Relaxed surfaces of Y2Cl3 (C2/m)

Miller indices refer to the conventional cell with roughly a = 15.3 Å, b = 3.9 Å, c = 10.2 Å, beta = 118.5°. A slab's termination, or an adsorbate's site, needn't be the most stable one. Unless it was free, the lattice is the bulk crystal's, which may come from another functional.

A (20-1) slab (12 Cl and 8 Y atoms), relaxed in r2SCAN+rVV10:
20
Lattice="3.7861 0 0 1.893 9.2376 0 0 0 27.6219" pbc="T T F"
Cl 3.786 7.403 7.543
Cl 3.786 3.974 7.691
Y 1.893 5.726 8.603
Cl 3.786 0.833 8.772
Y 3.786 8.457 10.065
Y 3.786 3.141 10.301
Cl 1.893 1.515 11.582
Y 1.893 5.842 11.883
Cl 3.786 7.686 12.673
Cl 3.786 4.118 12.832
Cl 3.786 0.517 14.79
Cl 1.893 6.187 14.949
Y 3.786 8.031 15.739
Cl 1.893 3.12 16.04
Y 3.786 1.494 17.321
Y 1.893 5.416 17.557
Cl 3.786 3.802 18.85
Y 3.786 8.146 19.019
Cl 3.786 0.661 19.931
Cl 1.893 6.47 20.079

A (40-1) slab (18 Cl and 12 Y atoms), relaxed in r2SCAN+rVV10:
30
Lattice="3.7861 0 0 1.893 17.6377 0 0 0 28.6516" pbc="T T F"
Cl 3.786 2.95 7.576
Cl 3.786 6.28 8.711
Y 1.893 4.333 9.085
Cl 3.786 17.159 9.191
Y 3.786 1.337 9.73
Cl 1.893 8.369 10.916
Cl 1.893 11.745 11.266
Y 3.786 6.359 11.451
Y 1.893 3.222 12.155
Cl 3.786 1.202 12.378
Cl 1.893 14.946 12.631
Y 3.786 12.978 12.824
Y 1.893 9.896 13.271
Cl 3.786 4.64 13.566
Cl 3.786 7.888 13.754
Cl 3.786 16.787 14.898
Cl 1.893 2.397 15.086
Y 1.893 14.779 15.381
Y 3.786 11.697 15.828
Cl 1.893 9.729 16.021
Cl 1.893 5.835 16.274
Y 3.786 3.815 16.497
Y 1.893 0.678 17.2
Cl 1.893 12.93 17.386
Cl 1.893 16.306 17.735
Y 1.893 5.7 18.922
Cl 3.786 7.516 19.461
Y 3.786 2.704 19.567
Cl 1.893 0.758 19.941
Cl 1.893 4.088 21.076

A (10-1) slab (18 Cl and 12 Y atoms), relaxed in r2SCAN+rVV10:
30
Lattice="3.7861 0 0 0 13.5477 0 0 0 31.7837" pbc="T T F"
Cl 1.893 12.437 7.821
Cl 0 2.615 8.501
Y 1.893 0.995 9.465
Y 0 11.51 9.657
Cl 1.893 9.553 9.803
Cl 1.893 1.853 12
Cl 1.893 7.48 12.417
Y 0 13.356 12.364
Y 1.893 10.231 12.47
Cl 0 4.624 12.785
Cl 1.893 12.406 14.083
Y 0 6.795 14.375
Cl 0 9.54 14.444
Y 1.893 3.67 14.509
Cl 0 1.678 14.767
Cl 0 7.448 17.017
Y 1.893 5.456 17.275
Cl 0 13.134 17.34
Y 0 2.332 17.409
Cl 1.893 10.269 17.7
Cl 0 4.502 18.998
Y 1.893 12.443 19.314
Cl 1.893 1.647 19.367
Y 0 9.319 19.42
Cl 1.893 7.273 19.784
Cl 1.893 13.121 21.981
Y 0 11.164 22.127
Y 1.893 8.132 22.319
Cl 0 6.511 23.283
Cl 1.893 10.237 23.962

A (20-3) slab (24 Cl and 16 Y atoms), relaxed in r2SCAN+rVV10:
40
Lattice="3.7861 0 0 -1.893 19.8121 0 0 0 33.2506" pbc="T T F"
Cl 0 3.02 8.254
Cl 0 19.049 8.551
Y 1.893 1.695 9.593
Y 1.893 18.625 10.561
Cl 0 16.773 11.205
Cl 1.893 9.915 11.695
Cl 1.893 3.192 11.815
Cl 0 6.138 11.819
Y 0 1.293 12.7
Y 0 8.52 12.956
Y 0 18.106 13.613
Y 1.893 5.571 13.791
Cl 0 15.427 14.253
Cl 0 3.708 14.521
Cl 1.893 0.81 14.608
Cl 0 9.887 15.256
Cl 1.893 12.746 15.309
Cl 1.893 17.925 15.7
Y 1.893 7.971 16.04
Y 1.893 15.244 16.318
Y 0 4.975 16.932
Y 0 12.248 17.211
Cl 0 2.294 17.551
Cl 0 7.473 17.942
Cl 1.893 10.332 17.994
Cl 0 19.409 18.643
Cl 1.893 16.511 18.729
Cl 1.893 4.792 18.998
Y 0 14.648 19.459
Y 1.893 2.113 19.637
Y 1.893 11.699 20.295
Y 1.893 18.926 20.551
Cl 1.893 14.081 21.432
Cl 0 17.027 21.435
Cl 0 10.304 21.555
Cl 1.893 3.446 22.046
Y 0 1.594 22.69
Y 0 18.524 23.658
Cl 1.893 1.17 24.7
Cl 1.893 17.199 24.997

A (20-1) slab (18 Cl and 12 Y atoms), relaxed in r2SCAN+rVV10 with the first 12 atoms held:
30
Lattice="3.7861 0 0 1.893 9.2376 0 0 0 34.6941" pbc="T T F"
Cl 3.786 4.131 12.9
Cl 3.786 0.504 14.722
Cl 1.893 6.218 14.925
Y 3.786 8.047 15.718
Cl 1.893 3.139 15.958
Y 3.786 1.516 17.199
Y 1.893 5.437 17.495
Cl 3.786 3.814 18.736
Y 3.786 8.143 18.977
Cl 3.786 0.735 19.769
Cl 1.893 6.448 19.972
Cl 1.893 2.822 21.794
Cl 3.786 7.404 7.567
Cl 3.786 3.974 7.734
Y 1.893 5.729 8.635
Cl 3.786 0.847 8.803
Y 3.786 8.466 10.083
Y 3.786 3.152 10.35
Cl 1.893 1.523 11.615
Y 1.893 5.842 11.912
Cl 3.786 7.69 12.676
Cl 3.786 8.501 22.018
Y 3.786 1.111 22.782
Cl 3.786 5.429 23.079
Y 1.893 3.801 24.344
Y 3.786 7.725 24.611
Cl 1.893 6.105 25.891
Y 3.786 1.224 26.059
Cl 1.893 2.978 26.96
Cl 3.786 8.787 27.127
